Relaxed surfaces of RuTi2O6 (Pmma)

Miller indices refer to the conventional cell with roughly a = 6.5 Å, b = 3.0 Å, c = 19.4 Å. A slab's termination, or an adsorbate's site, needn't be the most stable one. Unless it was free, the lattice is the bulk crystal's, which may come from another functional.

A (001) slab with H added as an adsorbate (HO48Ru8Ti16), relaxed in RPBE with the first 58 atoms held:
73
Lattice="6.0315 0 0 0 6.577 0 0 0 33.8386" pbc="T T F"
O 1.508 4.933 6.049
O 4.524 4.933 6.049
Ti 0 4.933 7.104
Ti 3.016 4.933 7.104
O 0 0.412 7.222
O 3.016 0.412 7.222
O 0 2.876 7.222
O 3.016 2.876 7.222
Ti 1.508 1.644 7.586
Ti 4.524 1.644 7.586
O 1.508 4.933 8.633
O 4.524 4.933 8.633
O 1.508 1.644 9.396
O 4.524 1.644 9.396
Ti 1.508 4.933 10.471
Ti 4.524 4.933 10.471
O 0 3.631 10.669
O 3.016 3.631 10.669
O 0 6.234 10.669
O 3.016 6.234 10.669
Ti 0 1.644 10.835
Ti 3.016 1.644 10.835
O 1.508 1.644 12
O 4.524 1.644 12
O 1.508 4.933 12.706
O 4.524 4.933 12.706
Ru 0 4.933 13.957
Ru 3.016 4.933 13.957
O 0 0.349 14.055
O 3.016 0.349 14.055
Ru 1.508 1.644 14.149
Ru 4.524 1.644 14.149
O 0 2.94 14.055
O 3.016 2.94 14.055
O 1.508 4.933 15.283
O 4.524 4.933 15.283
O 1.508 1.644 16.055
O 4.524 1.644 16.055
Ru 1.508 4.933 17.189
Ru 4.524 4.933 17.189
O 0 3.637 17.284
O 3.016 3.637 17.284
O 0 6.228 17.284
O 3.016 6.228 17.284
Ru 0 1.644 17.381
Ru 3.016 1.644 17.381
O 1.508 1.644 18.633
O 4.524 1.644 18.633
O 1.508 4.933 19.339
O 4.524 4.933 19.339
Ti 0 4.933 20.504
Ti 3.016 4.933 20.504
O 0 0.343 20.67
O 3.016 0.343 20.67
O 0 2.946 20.67
O 3.016 2.946 20.67
Ti 1.508 1.644 20.868
Ti 4.524 1.644 20.868
O 1.499 4.927 21.992
O 4.511 4.931 21.981
O 4.567 1.642 22.807
O 1.486 1.664 22.826
Ti 1.486 4.921 23.787
Ti 4.499 4.94 23.772
Ti 6.003 1.627 24.076
O 2.994 3.695 24.198
O 5.995 3.7 24.189
O 2.987 6.198 24.174
O 6.004 6.196 24.159
Ti 2.844 1.634 24.296
O 1.459 1.659 25.377
O 4.497 1.634 25.482
H 4.566 2.226 26.245

A (001) slab with H added as an adsorbate (HO48Ru8Ti16), relaxed in RPBE with the first 58 atoms held:
73
Lattice="6.0315 0 0 0 6.577 0 0 0 33.8386" pbc="T T F"
O 1.508 4.933 6.049
O 4.524 4.933 6.049
Ti 0 4.933 7.104
Ti 3.016 4.933 7.104
O 0 0.412 7.222
O 3.016 0.412 7.222
O 0 2.876 7.222
O 3.016 2.876 7.222
Ti 1.508 1.644 7.586
Ti 4.524 1.644 7.586
O 1.508 4.933 8.633
O 4.524 4.933 8.633
O 1.508 1.644 9.396
O 4.524 1.644 9.396
Ti 1.508 4.933 10.471
Ti 4.524 4.933 10.471
O 0 3.631 10.669
O 3.016 3.631 10.669
O 0 6.234 10.669
O 3.016 6.234 10.669
Ti 0 1.644 10.835
Ti 3.016 1.644 10.835
O 1.508 1.644 12
O 4.524 1.644 12
O 1.508 4.933 12.706
O 4.524 4.933 12.706
Ru 0 4.933 13.957
Ru 3.016 4.933 13.957
O 0 0.349 14.055
O 3.016 0.349 14.055
Ru 1.508 1.644 14.149
Ru 4.524 1.644 14.149
O 0 2.94 14.055
O 3.016 2.94 14.055
O 1.508 4.933 15.283
O 4.524 4.933 15.283
O 1.508 1.644 16.055
O 4.524 1.644 16.055
Ru 1.508 4.933 17.189
Ru 4.524 4.933 17.189
O 0 3.637 17.284
O 3.016 3.637 17.284
O 0 6.228 17.284
O 3.016 6.228 17.284
Ru 0 1.644 17.381
Ru 3.016 1.644 17.381
O 1.508 1.644 18.633
O 4.524 1.644 18.633
O 1.508 4.933 19.339
O 4.524 4.933 19.339
Ti 0 4.933 20.504
Ti 3.016 4.933 20.504
O 0 0.343 20.67
O 3.016 0.343 20.67
O 0 2.946 20.67
O 3.016 2.946 20.67
Ti 1.508 1.644 20.868
Ti 4.524 1.644 20.868
O 1.508 4.935 21.975
O 4.524 4.939 21.99
O 1.508 1.645 22.808
O 4.524 1.623 22.807
Ti 1.508 4.926 23.766
Ti 4.524 4.945 23.784
Ti 3.085 1.66 24.172
Ti 5.962 1.66 24.172
O 0.001 3.666 24.159
O 3.015 3.666 24.159
O 0.009 6.167 24.189
O 3.007 6.167 24.189
O 4.524 1.631 25.333
O 1.508 1.656 25.479
H 1.508 1.031 26.219
